Relaxed structures: I4/mmm WSi2(110) on Fm-3m Cu(111)

1 cell of WSi2(110) on 3 of Cu(111), with [1-1-1] along [1-21]; the film is strained by −2.9% and −3.5% in the plane and +0.8% along its normal. The learned potential PET-MAD placed the film on the substrate, for up to three pairs of terminations. DFT then relaxed up to 6 Å on each side of the interface, with the rest of the substrate held and the rest of the film rigid, and the same atoms of each slab alone.

The interface (18 Cu, 12 Si and 6 W atoms), relaxed in r2SCAN+rVV10:
36
Lattice="0 4.3716 0 -3.7859 -2.1858 0 0 0 38.4" pbc="T T F"
Cu -3.785 0.724 7.294
Cu -1.261 0.724 7.294
Cu -2.523 2.909 7.294
Cu -2.524 1.452 9.321
Cu 0 1.452 9.321
Cu -1.262 3.638 9.321
Cu -2.519 0.002 11.354
Cu -3.781 2.188 11.354
Cu -1.257 2.188 11.354
Cu -3.783 0.731 13.397
Cu -1.257 0.724 13.396
Cu -2.512 2.92 13.399
Cu -3.784 -0.724 15.433
Cu -2.524 1.461 15.432
Cu -1.258 -0.72 15.462
Cu -3.772 -2.165 17.506
Cu -2.541 0.01 17.486
Cu -1.274 2.181 17.485
Si -2.528 1.467 19.593
Si -0.009 1.459 19.593
W -1.26 -0.719 19.771
W -3.159 -1.819 22.003
Si -1.898 0.372 21.956
Si -0.632 2.55 21.956
Si -3.784 -0.719 24.251
W -1.258 -0.722 24.272
Si -2.519 1.462 24.252
W -3.148 -1.813 26.548
Si -1.885 0.372 26.548
Si -0.624 2.56 26.548
W -1.253 -0.719 28.771
Si -3.779 -0.714 28.852
Si -2.511 1.46 28.851
W -3.144 -1.814 31
Si -1.872 0.354 31.197
Si -0.634 2.58 31.198

The strained slab of I4/mmm WSi2(110) alone (12 Si and 6 W atoms), relaxed in r2SCAN+rVV10:
18
Lattice="0 4.3716 0 -3.7859 -2.1858 0 0 0 25.6" pbc="T T F"
Si -3.778 -0.769 6.985
Si -2.528 1.494 6.985
W -1.26 3.641 7.179
Si -1.892 0.363 9.326
Si -0.628 2.548 9.326
W -3.153 2.549 9.389
Si -2.521 1.451 11.644
Si 0 1.46 11.643
W -1.261 3.642 11.653
Si -1.891 0.362 13.934
W -3.155 2.549 13.934
Si -0.63 2.55 13.934
Si -2.517 1.45 16.237
Si 0 1.462 16.238
W -1.259 3.642 16.157
W -3.151 2.548 18.386
Si -1.878 0.343 18.583
Si -0.641 2.569 18.584
